Relaxed structures from a DFT study of P on Al's site in YAl3N4 (Cm)

They can include metastable forms and reference structures, such as a clean host or a free molecule. Learned potentials proposed many of the starting structures, and made any amorphous part.

A periodic cell (Al53N72PY18, charge -1, atomic moments summing to 0.6 μB), relaxed in r2SCAN:
144
Lattice="-6.4205 -3.2708 -10.0826 -5.9223 -11.4476 0.0128 -11.8446 6.5415 0.0256" pbc="T T T"
Y -18.196 -3.326 -10.049
N -12.198 -12.979 -8.881
N -18.088 1.599 -8.859
N -12.21 -9.751 -8.763
N -18.152 -8.195 -8.708
N -21.374 -8.149 -8.702
N -12.185 -6.539 -8.749
N -18.137 -4.959 -8.688
N -12.188 -3.313 -8.748
N -18.125 -1.655 -8.748
N -9.581 -1.62 -8.694
N -12.236 -0.011 -8.733
N -15.497 -9.835 -8.591
N -9.482 -8.183 -8.573
N -15.464 -6.56 -8.566
N -21.367 -4.896 -8.631
N -9.496 -4.931 -8.627
N -15.474 -3.281 -8.597
N -15.457 -0.001 -8.633
Al -22.338 -6.508 -8.121
Al -16.399 1.682 -8.105
Al -10.505 -9.798 -8.018
Al -16.447 -8.191 -7.966
Al -10.483 -6.561 -8.008
Al -16.433 -4.943 -7.958
Al -10.483 -3.298 -8.01
Al -16.434 -1.662 -7.984
Al -10.536 0.003 -7.986
Al -7.721 -4.964 -7.782
Al -7.807 -1.533 -7.844
Al -13.695 -9.792 -7.658
Al -19.633 -8.188 -7.602
Al -13.662 -6.545 -7.628
Al -19.631 -4.928 -7.6
Al -13.675 -3.291 -7.639
Al -19.558 -1.643 -7.591
Al -13.71 -0.018 -7.613
N -7.561 -3.217 -7.03
N -13.611 -11.454 -6.686
N -7.534 -6.499 -6.659
N -13.554 -8.179 -6.64
N -19.562 -6.565 -6.585
N -13.508 -4.913 -6.643
N -19.503 -3.297 -6.621
N -13.544 -1.67 -6.636
N -13.628 1.625 -6.613
N -5.263 -1.691 -6.321
N -17.076 2.023 -6.293
N -17.031 -1.752 -6.159
N -11.079 -9.862 -6.146
N -17.021 -8.201 -6.108
N -11.015 -6.565 -6.13
N -17 -4.966 -6.096
N -10.931 -3.279 -6.115
N -11.08 -0.006 -6.122
P -6.18 -3.155 -5.984
Al -12.015 -11.459 -5.644
Al -11.937 -8.189 -5.621
Al -17.914 -6.574 -5.578
Al -11.884 -4.905 -5.615
Al -17.886 -3.331 -5.601
Al -11.919 -1.671 -5.606
Al -17.756 -0.004 -5.595
Al -11.993 1.62 -5.594
Y -9.065 -6.523 -5.057
Y -15.036 -4.887 -5.061
Y -8.879 -3.285 -5.118
Y -3.37 -1.718 -5.064
Y -15.103 -1.555 -5.068
Y -9.153 -9.832 -5.045
Y -15.069 -8.196 -5.047
Y -9.149 -0.05 -5.036
Y -15.209 1.611 -5.05
N -8.98 -11.51 -3.747
N -8.976 -8.169 -3.724
N -14.881 -6.541 -3.729
N -8.951 -4.877 -3.699
N -14.89 -3.238 -3.736
N -8.943 -1.708 -3.699
N -8.948 1.601 -3.724
N -12.226 -8.2 -3.6
N -18.158 -6.573 -3.555
N -12.216 -4.909 -3.596
N -18.167 -3.287 -3.567
N -12.185 -1.647 -3.581
N -6.296 -0.064 -3.593
N -14.817 0.027 -3.648
N -12.201 1.637 -3.568
N -14.955 3.239 -3.65
N -6.294 -6.522 -3.515
Al -7.275 -8.172 -2.974
Al -13.177 -6.548 -2.98
Al -19.123 -4.938 -2.961
Al -13.186 -3.257 -2.987
Al -7.25 1.598 -2.97
Al -13.229 3.242 -2.956
Al -13.138 -0.002 -2.933
Al -7.303 -4.896 -2.804
Al -7.289 -1.714 -2.824
N -6.315 -3.31 -2.686
Al -10.47 -8.181 -2.618
Al -16.37 -6.553 -2.619
Al -10.447 -4.899 -2.596
Al -16.366 -3.271 -2.621
Al -10.433 -1.669 -2.589
Al -16.308 0.004 -2.558
Al -4.511 -0.032 -2.599
Al -10.442 1.624 -2.618
Al -4.484 -3.303 -2.402
N -10.337 -9.821 -1.651
N -16.244 -4.915 -1.654
N -10.281 3.262 -1.66
N -10.381 -6.563 -1.619
N -10.353 -3.282 -1.578
N -16.21 -1.66 -1.625
N -10.33 0.006 -1.627
N -4.292 -5 -1.501
N -4.315 -1.58 -1.542
N -7.869 -8.182 -1.106
N -13.751 -6.546 -1.114
N -13.749 -3.283 -1.122
N -1.89 0.014 -1.126
N -7.805 1.626 -1.09
N -13.744 3.254 -1.065
N -7.969 -4.976 -0.979
N -7.941 -1.599 -0.989
N -13.677 -0.039 -1.044
Al -8.726 -9.815 -0.624
Al -14.638 -4.908 -0.635
Al -14.616 -1.646 -0.592
Al -2.75 -1.626 -0.558
Al -8.697 3.262 -0.612
Al -8.792 -6.582 -0.539
Al -8.763 -3.283 -0.518
Al -8.742 0.021 -0.545
Al -14.576 1.585 -0.486
Y -5.903 -8.065 -0.107
Y -5.949 -4.851 -0.084
Y -5.931 -1.665 -0.069
Y -11.784 3.213 -0.069
Y -11.857 -6.552 0.01
Y -17.731 -4.879 -0.039
Y -11.862 -3.295 0.013
Y -5.868 1.611 0.001

A periodic cell (Al53N72PY18), relaxed in r2SCAN:
144
Lattice="-6.4205 -3.2708 -10.0826 -5.9223 -11.4476 0.0128 -11.8446 6.5415 0.0256" pbc="T T T"
Y -12.32 -14.697 -10.038
Y -18.148 -3.292 -10.039
Y -12.214 -1.639 -10.017
N -12.242 -9.787 -8.773
N -12.261 -6.594 -8.801
N -9.621 -5.06 -8.756
N -9.644 -1.463 -8.813
N -12.237 -13.032 -8.722
N -15.496 -9.755 -8.656
N -18.176 -8.157 -8.696
N -18.135 -4.915 -8.675
N -12.095 -3.298 -8.687
N -18.138 -1.633 -8.706
N -12.284 0.065 -8.743
N -18.165 1.609 -8.727
N -21.426 -8.172 -8.564
N -9.54 -8.248 -8.588
N -15.477 -6.529 -8.633
N -15.449 -3.262 -8.618
N -15.499 0.032 -8.57
N -21.406 -4.94 -8.547
Al -10.556 -13.112 -7.981
Al -10.551 -9.855 -7.991
Al -16.448 -8.15 -7.983
Al -10.559 -6.606 -8.044
Al -16.406 -4.897 -7.966
Al -16.42 -1.615 -7.964
Al -10.556 0.069 -8.044
Al -16.479 1.673 -7.979
Al -10.264 -3.271 -7.902
Al -7.917 -1.57 -7.785
Al -13.735 -9.791 -7.663
Al -7.885 -4.942 -7.747
Al -19.636 -8.164 -7.566
Al -13.702 -6.549 -7.648
Al -19.622 -4.911 -7.573
Al -13.625 -3.279 -7.634
Al -19.616 -1.653 -7.589
Al -13.719 0.02 -7.599
N -8.338 -3.253 -7.21
N -13.649 -11.445 -6.672
N -7.692 -6.529 -6.668
N -13.564 -4.917 -6.655
N -13.612 -8.185 -6.641
N -19.534 -6.529 -6.556
N -19.477 -3.265 -6.593
N -13.565 -1.641 -6.645
N -13.638 1.647 -6.578
N -11.13 -6.578 -6.188
N -11.114 0.014 -6.178
N -11.115 -9.882 -6.138
N -17.015 -8.167 -6.114
N -16.97 -4.882 -6.104
N -5.357 -4.75 -6.121
N -11.039 -3.276 -6.053
N -5.347 -1.782 -6.106
N -16.993 -1.566 -6.1
Al -12.057 -11.486 -5.615
Al -11.994 -8.207 -5.63
Al -17.871 -6.513 -5.583
Al -6.108 -6.504 -5.619
Al -11.939 -4.888 -5.626
Al -17.86 -3.245 -5.579
Al -11.933 -1.663 -5.621
Al -11.978 1.632 -5.615
P -5.465 -3.268 -5.172
Y -9.227 -6.568 -5.097
Y -8.931 -3.257 -5.109
Y -9.22 0.038 -5.062
Y -9.165 -9.856 -5.048
Y -15.084 -8.173 -5.004
Y -15.032 -4.894 -5.02
Y -3.277 -1.727 -4.977
Y -15.038 -1.604 -5.019
Y -15.144 1.702 -4.964
N -6.676 -3.274 -3.995
N -9.043 -4.941 -3.767
N -8.907 -11.483 -3.707
N -8.96 -8.19 -3.74
N -14.848 -6.534 -3.679
N -14.887 -3.249 -3.675
N -9.013 -1.596 -3.739
N -14.839 0.036 -3.669
N -8.883 1.638 -3.685
N -14.447 3.245 -3.692
N -12.198 -8.177 -3.587
N -6.277 -6.506 -3.592
N -12.243 -4.906 -3.566
N -12.227 -1.631 -3.553
N -6.268 -0.033 -3.598
N -12.039 1.574 -3.555
N -17.983 -6.489 -3.532
N -18.117 -3.245 -3.547
Al -7.347 -4.936 -3.054
Al -7.263 -8.158 -2.992
Al -7.312 -1.599 -3.018
Al -12.813 3.257 -2.991
Al -13.159 -6.541 -2.946
Al -19.054 -4.901 -2.93
Al -13.182 -3.267 -2.935
Al -13.132 -0.001 -2.929
Al -7.2 1.635 -2.935
Al -10.446 -8.173 -2.618
Al -10.482 -4.89 -2.628
Al -16.359 -3.253 -2.559
Al -10.459 -1.647 -2.612
Al -16.316 0.008 -2.562
Al -4.484 -0.023 -2.621
Al -10.334 1.591 -2.553
Al -16.281 -6.5 -2.531
Al -3.601 -3.301 -2.219
N -10.335 -9.825 -1.67
N -4.267 -1.654 -1.657
N -10.346 -6.537 -1.634
N -4.252 -4.927 -1.583
N -10.317 -3.268 -1.614
N -16.215 -1.613 -1.573
N -10.252 -0.032 -1.582
N -10.319 3.261 -1.592
N -16.238 -4.873 -1.548
N -7.833 -4.885 -1.172
N -7.828 -8.127 -1.144
N -13.775 -6.538 -1.063
N -7.742 -1.652 -1.12
N -1.871 0.05 -1.091
N -13.798 3.244 -1.082
N -13.734 -3.281 -1.047
N -13.668 -0.05 -1.024
N -7.765 1.639 -1.046
Al -8.732 -9.749 -0.632
Al -8.737 -6.513 -0.618
Al -8.694 -3.253 -0.604
Al -8.643 -0.015 -0.562
Al -14.635 -4.894 -0.533
Al -14.613 -1.659 -0.528
Al -2.742 -1.552 -0.516
Al -8.692 3.262 -0.539
Al -14.569 1.505 -0.416
Y -5.899 -4.913 -0.11
Y -5.918 -8.165 -0.033
Y -11.837 -6.502 -0.005
Y -11.794 -3.257 0.025
Y -5.774 -1.63 -0.014
Y -11.843 3.256 0.009

A periodic cell (Al53N72PY18, charge -2), relaxed in r2SCAN:
144
Lattice="-6.4205 -3.2708 -10.0826 -5.9223 -11.4476 0.0128 -11.8446 6.5415 0.0256" pbc="T T T"
Y -18.254 -9.804 -10.049
Y -24.132 -8.136 -10.022
Y -18.285 -6.539 -10.042
Y -18.26 -3.314 -10.039
N -21.234 -4.846 -8.866
N -12.114 -12.959 -8.783
N -18.098 1.558 -8.838
N -12.214 -9.789 -8.708
N -18.138 -8.171 -8.69
N -12.204 -6.523 -8.721
N -18.13 -4.933 -8.666
N -12.163 -3.287 -8.73
N -18.14 -1.645 -8.72
N -12.183 0.001 -8.72
N -15.475 -9.8 -8.564
N -21.374 -8.152 -8.623
N -9.521 -8.179 -8.615
N -15.47 -6.517 -8.562
N -9.508 -4.913 -8.632
N -15.472 -3.245 -8.563
N -9.499 -1.606 -8.628
N -15.423 -0.02 -8.627
Al -22.224 -6.334 -8.102
Al -16.395 1.603 -8.096
Al -10.492 -6.553 -7.986
Al -10.452 -3.269 -7.986
Al -16.445 -1.634 -7.969
Al -10.483 0.021 -7.965
Al -10.54 -9.968 -7.868
Al -16.432 -8.154 -7.942
Al -16.439 -4.907 -7.942
Al -7.76 -4.996 -7.769
Al -7.698 -1.542 -7.735
Al -13.695 -9.741 -7.614
Al -19.621 -8.171 -7.578
Al -13.693 -6.484 -7.62
Al -19.667 -4.92 -7.601
Al -13.664 -3.251 -7.635
Al -19.653 -1.654 -7.628
Al -13.665 -0.006 -7.611
N -7.498 -3.28 -6.977
N -7.687 -6.554 -6.663
N -10.504 -11.85 -6.574
N -13.551 -11.408 -6.63
N -13.642 -8.081 -6.603
N -19.573 -6.565 -6.554
N -13.523 -4.844 -6.625
N -19.506 -3.272 -6.626
N -13.502 -1.637 -6.633
N -13.598 1.624 -6.611
N -17.062 1.479 -6.287
N -11.151 -9.459 -6.055
N -17.031 -8.165 -6.093
N -11.055 -6.42 -6.116
N -17.012 -4.924 -6.078
N -10.897 -3.225 -6.094
N -16.996 -1.658 -6.1
N -11.037 0.028 -6.103
P -6.107 -3.582 -5.862
Al -11.933 -11.141 -5.661
Al -12.017 -7.967 -5.561
Al -6.092 -6.607 -5.619
Al -17.948 -6.544 -5.552
Al -11.885 -4.81 -5.602
Al -17.901 -3.289 -5.586
Al -11.876 -1.635 -5.599
Al -11.971 1.641 -5.59
Y -3.56 -1.685 -5.155
Y -9.215 -9.916 -5.091
Y -8.816 -3.324 -5.082
Y -15.033 -1.632 -5.053
Y -15.185 1.677 -5.061
Y -15.116 -8.189 -4.988
Y -9.145 -6.559 -5.005
Y -15.051 -4.921 -5.049
Y -9.1 -0.054 -5.01
N -8.971 -11.562 -3.728
N -8.98 -8.239 -3.713
N -14.89 -6.532 -3.672
N -8.963 -4.9 -3.655
N -14.882 -3.279 -3.722
N -8.931 -1.711 -3.675
N -14.879 0.037 -3.747
N -8.952 1.596 -3.687
N -14.963 3.251 -3.663
N -6.309 -6.538 -3.572
N -12.209 -4.885 -3.567
N -18.157 -3.291 -3.56
N -12.203 -1.625 -3.588
N -6.272 0.013 -3.56
N -12.211 1.661 -3.58
N -12.251 -8.121 -3.519
N -18.131 -6.559 -3.521
Al -7.287 -8.198 -2.967
Al -13.171 -3.27 -2.976
Al -13.167 0.037 -2.987
Al -13.254 3.284 -2.966
Al -13.191 -6.513 -2.922
Al -19.131 -4.945 -2.945
Al -7.25 1.643 -2.939
Al -7.282 -4.865 -2.821
Al -7.283 -1.659 -2.792
N -6.319 -3.253 -2.7
Al -10.453 -8.181 -2.588
Al -16.381 -6.537 -2.568
Al -10.445 -4.888 -2.562
Al -16.378 -3.283 -2.614
Al -10.431 -1.655 -2.572
Al -16.348 0.004 -2.599
Al -4.482 -0.015 -2.575
Al -10.453 1.624 -2.592
Al -4.485 -3.278 -2.411
N -16.213 -1.646 -1.679
N -10.304 -9.811 -1.599
N -10.349 -6.555 -1.586
N -16.253 -4.897 -1.593
N -10.347 -3.265 -1.552
N -10.349 0.013 -1.587
N -10.284 3.263 -1.626
N -4.334 -5.006 -1.539
N -4.312 -1.569 -1.521
N -7.822 -8.169 -1.076
N -13.755 -6.524 -1.058
N -13.732 -3.284 -1.14
N -13.684 0.01 -1.149
N -1.855 0.029 -1.087
N -7.81 1.644 -1.062
N -13.776 3.267 -1.074
N -7.919 -4.954 -0.96
N -7.934 -1.563 -0.96
Al -14.591 -1.615 -0.679
Al -8.69 -9.801 -0.578
Al -14.637 -4.886 -0.586
Al -8.698 3.272 -0.579
Al -8.751 -6.561 -0.518
Al -8.744 -3.263 -0.505
Al -2.747 -1.605 -0.543
Al -8.755 0.045 -0.512
Al -14.617 1.588 -0.508
Y -5.848 -8.082 -0.073
Y -11.826 3.201 -0.075
Y -5.908 -4.874 -0.015
Y -5.917 -1.656 -0.044
Y -5.868 1.631 0.009

A periodic cell (Al26N36PY9, charge -2), relaxed in r2SCAN:
72
Lattice="0 -9.8123 0 9.1326 0 5.0285 -8.6343 -4.9061 5.0669" pbc="T T T"
Y -0.034 -9.811 0.136
N 0.125 -4.906 1.306
N 0.205 -8.11 1.4
N 0.161 -1.699 1.402
Al 1.957 -7.985 2.059
Al 1.832 -4.896 2.072
Al 1.853 -1.614 2.134
Al -1.428 -8.099 2.295
Al -1.484 -1.721 2.29
Al -1.355 -4.888 2.435
N -1.88 -9.817 2.755
N 4.731 -8.18 3.365
N -1.22 -6.538 3.414
N 4.728 -4.923 3.426
N -1.316 -3.235 3.447
N 4.683 -1.664 3.382
N 1.848 -7.271 3.731
N 1.173 -4.669 3.905
N -4.648 -3.312 3.906
N -4.617 -6.524 3.978
N 1.226 -11.447 4.091
N -4.453 -9.785 4.078
Al -5.406 -11.402 4.445
Al 6.299 -8.163 4.426
Al 0.428 -6.382 4.362
Al 6.297 -1.693 4.414
Al -5.423 -8.21 4.516
Al -5.539 -4.918 4.493
Al 6.326 -4.931 4.466
Al 0.293 -3.199 4.516
P 0.732 -9.897 4.907
Y -2.282 -9.839 4.92
Y 3.085 -5.069 4.908
Y -8.559 -11.45 5.022
Y -2.688 -6.589 5.046
Y -2.786 -13.101 5.071
Y 3.265 -11.437 5.127
Y 3.216 -8.27 5.063
N 5.979 -8.005 6.331
N 3.29 -3.411 6.31
N 5.955 -1.856 6.31
N -5.733 -11.363 6.36
N -2.515 -11.431 6.362
N -2.509 -8.248 6.367
N 3.332 -6.57 6.405
N -2.545 -4.951 6.391
N 3.601 -9.877 6.538
N 0.124 -6.561 6.528
N 6.035 -4.93 6.483
N -5.82 -14.685 6.552
N -5.806 -8.15 6.554
N 0.081 -3.302 6.566
N 0.219 -9.927 6.756
Al 5.003 -3.364 7.045
Al 5.031 -6.52 7.085
Al -0.864 -11.52 7.2
Al 5.368 -9.804 7.196
Al -0.829 -8.185 7.161
Al -0.854 -4.943 7.174
Al -4.044 -11.424 7.45
Al -4.023 -8.225 7.473
Al 1.895 -6.564 7.522
Al -4.041 -4.919 7.5
Al 1.898 -3.331 7.508
Al 2.069 -9.853 7.563
N 2.104 -11.503 8.482
N 2.087 -8.208 8.52
N 1.947 -4.942 8.558
N -1.393 -11.463 9.021
N -1.393 -8.211 8.989
N -1.426 -4.936 9.034
Y 0.547 -8.171 10.064

A periodic cell (Al26N36PY9, charge -3, atomic moments summing to 0.6 μB), relaxed in r2SCAN:
72
Lattice="0 -9.8123 0 9.1326 0 5.0285 -8.6343 -4.9061 5.0669" pbc="T T T"
Y -0.027 -9.815 0.106
N 0.155 -8.078 1.316
N 0.122 -4.907 1.303
N 0.153 -1.737 1.314
Al 1.877 -8.098 2.059
Al 1.834 -4.905 2.053
Al 1.869 -1.711 2.066
Al -3.786 -9.814 2.237
Al -1.445 -8.096 2.276
Al -1.446 -1.717 2.277
Al -1.351 -4.908 2.441
N -1.86 -9.812 2.767
N 4.676 -8.176 3.391
N -1.258 -6.56 3.437
N 4.71 -4.907 3.448
N -1.262 -3.257 3.435
N 4.67 -1.635 3.393
N 1.474 -7.838 3.86
N 1.187 -4.904 3.916
N 1.453 -1.959 3.864
N 7.181 -9.814 3.999
N 7.126 -6.579 4.022
N -4.595 -6.51 3.974
N -4.596 -3.299 3.972
N 7.123 -3.235 4.023
N -4.392 -9.811 4.157
P 1.045 -9.768 4.317
Al 0.376 -6.515 4.447
Al 0.373 -3.295 4.446
Al -5.387 -11.405 4.527
Al -5.387 -8.217 4.531
Al 6.253 -8.168 4.471
Al -5.518 -4.905 4.499
Al 6.286 -4.907 4.511
Al 6.248 -1.647 4.473
Y -2.141 -9.812 4.947
Y 3.118 -4.91 4.968
Y -2.706 -13.064 5.086
Y 3.232 -11.361 5.128
Y 3.253 -8.259 5.139
Y -2.703 -6.566 5.087
N -2.506 -11.391 6.389
N -2.507 -8.237 6.392
N 5.931 -8.011 6.375
N 3.309 -6.484 6.38
N -2.561 -4.908 6.421
N 3.305 -3.327 6.374
N 5.934 -1.804 6.376
N -5.765 -11.412 6.504
N -5.767 -8.21 6.508
N -5.832 -4.904 6.485
N 6.014 -4.905 6.522
N 3.571 -9.816 6.619
N 0.092 -6.55 6.583
N 0.091 -3.266 6.585
Al 5.014 -6.497 7.104
Al 5.01 -3.312 7.101
Al -0.871 -4.907 7.207
Al -0.869 -11.428 7.287
N 0.115 -9.815 7.321
Al -0.869 -8.201 7.289
Al -4.02 -11.415 7.488
Al -4.022 -8.21 7.49
Al 1.902 -6.532 7.544
Al -4.093 -4.906 7.5
Al 1.902 -3.282 7.544
Al 1.991 -9.812 7.617
N 2.157 -11.493 8.552
N 2.159 -8.133 8.552
N 1.968 -4.907 8.554
Y 0.514 -11.411 9.979
Y 0.513 -8.214 9.977

A periodic cell (Al26N36PY9, charge -3, atomic moments summing to 0.6 μB), relaxed in r2SCAN:
72
Lattice="0 -9.8123 0 9.1326 0 5.0285 -8.6343 -4.9061 5.0669" pbc="T T T"
Y -0.041 -9.811 0.084
N 0.147 -8.101 1.316
N 0.105 -4.907 1.287
N 0.15 -1.714 1.316
Al 1.814 -4.907 2.043
Al 1.874 -8.109 2.06
Al 1.875 -1.724 2.062
Al -3.767 -9.812 2.217
Al -1.44 -8.105 2.298
Al -1.437 -1.708 2.293
Al -1.359 -4.91 2.438
N -1.83 -9.813 2.824
N 4.661 -8.171 3.409
N -1.274 -6.561 3.421
N -1.272 -3.258 3.42
N 4.657 -1.627 3.416
N 4.674 -4.903 3.451
N 1.519 -7.82 3.819
N 1.547 -2.064 3.809
N 1.143 -4.928 3.898
N 7.16 -9.805 3.995
N 7.128 -6.557 4.021
N -4.611 -6.507 3.963
N -4.616 -3.292 3.967
N 7.126 -3.243 4.017
N -4.458 -9.807 4.117
Al 0.376 -6.561 4.404
Al 0.382 -3.285 4.383
Al -5.414 -11.406 4.514
Al -5.413 -8.205 4.511
Al 6.239 -8.159 4.481
Al -5.53 -4.903 4.503
Al 6.261 -4.899 4.512
Al 6.236 -1.644 4.48
Y -2.311 -9.795 4.967
Y 3.058 -4.883 4.951
Y -2.714 -13.064 5.069
Y 3.163 -11.36 5.119
Y 3.191 -8.241 5.142
Y -2.713 -6.549 5.075
P 0.569 -9.58 5.425
N -2.557 -11.406 6.4
N -2.572 -8.2 6.411
N 5.948 -8.012 6.385
N 3.301 -6.469 6.366
N -2.58 -4.896 6.415
N 3.301 -3.307 6.369
N 5.955 -1.795 6.385
N -5.789 -11.416 6.473
N -5.785 -8.215 6.461
N -5.837 -4.908 6.498
N 6.003 -4.898 6.516
N 0.071 -13.066 6.605
N 3.611 -9.81 6.585
N 0.067 -6.527 6.616
Al 5.01 -6.493 7.094
Al 5.006 -3.301 7.094
N 0.06 -9.817 7.239
Al -0.89 -4.893 7.202
Al -0.931 -11.479 7.28
Al -0.933 -8.137 7.269
Al -4.07 -11.421 7.495
Al -4.08 -8.192 7.499
Al 1.881 -6.517 7.528
Al -4.094 -4.901 7.512
Al 1.884 -3.271 7.532
Al 2.055 -9.797 7.598
N 2.125 -11.467 8.524
N 2.124 -8.133 8.522
N 1.967 -4.894 8.545
Y 0.512 -11.43 9.999
Y 0.51 -8.196 9.997

A periodic cell (Al26N36PY9, charge +2), relaxed in HSE06:
72
Lattice="0 -9.8123 0 9.1326 0 5.0285 -8.6343 -4.9061 5.0669" pbc="T T T"
N 0.167 -8.141 1.297
N 0.148 -4.89 1.299
N 0.166 -1.639 1.295
Al 1.842 -8.208 2.038
Al 1.841 -1.568 2.038
Al 1.828 -4.888 2.097
Al -1.286 -8.1 2.41
Al -1.324 -4.892 2.416
Al -1.285 -1.684 2.409
N -1.105 -9.798 3.397
N -1.185 -6.516 3.437
N 4.697 -4.892 3.425
N -1.186 -3.268 3.437
N 4.663 -8.162 3.479
N 4.661 -1.621 3.479
N -4.724 -9.794 3.949
N 1.125 -11.205 3.993
N 1.124 -8.382 3.994
N -4.607 -6.49 3.969
N 1.3 -4.888 3.978
N -4.606 -3.285 3.969
P 0.258 -9.794 4.392
Al 6.32 -8.145 4.42
Al 6.323 -4.887 4.4
Al 6.32 -1.629 4.42
Al 0.357 -6.506 4.51
Al -5.519 -4.888 4.463
Al 0.356 -3.272 4.509
Al -5.47 -11.541 4.622
Al -5.469 -8.049 4.622
Y 3.125 -11.4 5.048
Y -2.692 -9.796 5.022
Y 3.125 -8.191 5.049
Y -2.7 -6.491 5.038
Y -2.699 -3.293 5.037
Y 3.253 -4.891 5.061
N -0.246 -9.794 5.995
N -2.672 -11.446 6.345
N 3.546 -9.797 6.345
N -2.674 -8.148 6.344
N 3.374 -6.564 6.367
N -2.567 -4.891 6.427
N 3.375 -3.216 6.367
N 6.121 -8.14 6.505
N 0.105 -6.546 6.495
N -5.815 -4.888 6.521
N 6.033 -4.889 6.474
N 0.107 -3.231 6.495
N 6.121 -1.636 6.505
N -5.84 -11.461 6.595
N -5.84 -8.127 6.595
Al -0.936 -11.446 7.02
Al 5.242 -9.795 7.023
Al -0.938 -8.142 7.02
Al 5.083 -6.531 7.114
Al -0.859 -4.888 7.147
Al 5.083 -3.247 7.113
Al -4.074 -11.442 7.538
Al -4.076 -8.154 7.538
Al 1.916 -6.542 7.505
Al -4.041 -4.892 7.541
Al 1.916 -3.242 7.504
Al 2.699 -9.798 7.933
N 2.111 -11.454 8.539
N 2.111 -8.142 8.539
N 1.998 -4.892 8.462
N -1.416 -11.412 8.909
N -1.418 -8.172 8.91
N -1.434 -14.698 9
Y 0.505 -11.417 10.024
Y 0.505 -8.176 10.024
Y 0.492 -14.701 10.069

A periodic cell (Al26N36PY9), relaxed in HSE06:
72
Lattice="0 -9.8123 0 9.1326 0 5.0285 -8.6343 -4.9061 5.0669" pbc="T T T"
N 0.167 -8.095 1.218
N 0.17 -1.717 1.223
N 0.147 -4.906 1.305
Al 1.864 -8.169 1.963
Al 1.866 -1.643 1.965
Al 1.85 -4.905 2.06
Al -1.335 -8.104 2.295
Al -1.335 -1.712 2.297
Al -1.325 -4.908 2.428
N -1.089 -9.813 3.115
N -1.211 -6.563 3.427
N -1.21 -3.253 3.428
N 4.634 -8.2 3.454
N 4.692 -4.908 3.468
N 4.638 -1.619 3.453
N 1.196 -11.277 3.837
N 1.19 -8.346 3.835
N -4.493 -9.811 4.027
N 7.189 -9.81 3.967
N 7.072 -6.603 4.041
N -4.566 -6.52 3.98
N 1.262 -4.903 3.955
N -4.566 -3.289 3.98
N 7.075 -3.205 4.042
P 0.268 -9.813 4.166
Al -5.413 -11.454 4.546
Al -5.413 -8.17 4.545
Al 6.25 -8.208 4.504
Al 0.354 -6.556 4.478
Al -5.483 -4.905 4.463
Al 6.281 -4.905 4.515
Al 0.355 -3.252 4.479
Al 6.252 -1.601 4.504
Y 3.116 -11.414 5.039
Y -2.468 -9.814 4.988
Y 3.112 -8.213 5.04
Y -2.671 -13.075 5.084
Y -2.669 -6.553 5.085
Y 3.199 -4.907 5.051
N -2.553 -11.4 6.4
N 3.344 -9.814 6.411
N -2.552 -8.229 6.401
N 3.368 -6.57 6.353
N -2.563 -4.907 6.421
N 3.368 -3.245 6.353
N 0.113 -13.042 6.535
N 6.004 -8.188 6.521
N 0.113 -6.581 6.533
N -5.823 -4.905 6.461
N 6.016 -4.906 6.533
N 6.004 -1.624 6.522
N -5.776 -11.447 6.565
N -5.776 -8.177 6.562
Al 5.065 -6.548 7.134
Al 5.065 -3.264 7.133
Al 5.056 -9.812 7.158
Al -0.858 -4.905 7.168
Al -0.907 -11.398 7.286
Al -0.907 -8.226 7.287
Al -4.025 -11.435 7.543
N 0.099 -9.813 7.461
Al -4.025 -8.196 7.541
Al 1.937 -6.561 7.525
Al -4.072 -4.909 7.512
Al 1.937 -3.257 7.526
Al 1.948 -9.815 7.672
N 2.031 -4.909 8.464
N 2.17 -11.5 8.555
N 2.17 -8.131 8.555
Y 0.486 -11.378 9.942
Y 0.487 -8.243 9.946
Y 0.515 -4.906 10.066

A periodic cell (Al26N36PY9, charge -1, net moment 1 μB), relaxed in HSE06:
72
Lattice="0 -9.8123 0 9.1326 0 5.0285 -8.6343 -4.9061 5.0669" pbc="T T T"
N 0.153 -8.081 1.205
N 0.178 -1.707 1.197
N 0.147 -4.916 1.264
Al 1.856 -8.152 1.95
Al 1.842 -4.944 2.04
Al 1.866 -1.616 1.961
Al -1.376 -8.096 2.263
Al -1.304 -1.702 2.3
Al -1.287 -4.917 2.435
N -1.124 -9.784 3.084
N 4.618 -8.199 3.45
N -1.264 -6.585 3.419
N -1.118 -3.251 3.418
N 4.662 -4.913 3.484
N 4.621 -1.619 3.458
N 1.182 -11.123 3.785
N 1.173 -8.3 3.81
N 1.219 -5.074 3.879
N -4.485 -9.805 4.02
N 7.168 -9.819 3.979
N 7.042 -6.601 4.046
N -4.573 -6.52 3.975
N -4.503 -3.29 4.019
N 7.058 -3.215 4.048
P 0.249 -9.748 4.126
Al 0.328 -6.617 4.44
Al 0.51 -3.273 4.431
Al -5.419 -8.171 4.537
Al 6.227 -8.211 4.502
Al -5.464 -4.893 4.471
Al 6.252 -4.907 4.538
Al 6.233 -1.609 4.518
Al -5.384 -11.461 4.55
Y 3.06 -11.461 5.024
Y -2.457 -9.811 4.983
Y 3.091 -8.201 5.039
Y 3.104 -4.843 5.02
Y -2.689 -6.559 5.095
Y -2.578 -3.266 5.083
N 3.356 -6.534 6.332
N -2.556 -11.399 6.399
N 3.326 -9.818 6.397
N -2.572 -8.24 6.41
N -5.82 -4.891 6.45
N -2.568 -4.91 6.427
N 3.429 -3.247 6.415
N -5.763 -11.45 6.539
N -5.788 -8.179 6.548
N 5.968 -8.183 6.497
N 6.028 -1.627 6.534
N 0.103 -13.059 6.608
N 0.097 -6.597 6.552
N 6.049 -4.905 6.552
Al 5.04 -9.822 7.145
Al 5.049 -6.525 7.121
Al -0.864 -4.916 7.184
Al 5.098 -3.268 7.155
Al -0.918 -11.416 7.298
Al -0.919 -8.238 7.292
Al -4.031 -11.435 7.544
N 0.096 -9.83 7.477
Al 1.946 -6.553 7.523
Al -4.082 -4.906 7.514
Al 1.959 -3.258 7.531
Al -4.054 -8.2 7.55
Al 1.955 -9.823 7.669
N 2.167 -8.131 8.545
N 2.046 -4.908 8.481
N 2.192 -11.499 8.568
Y 0.474 -11.379 9.906
Y 0.481 -8.239 9.93
Y 0.506 -4.896 10.053
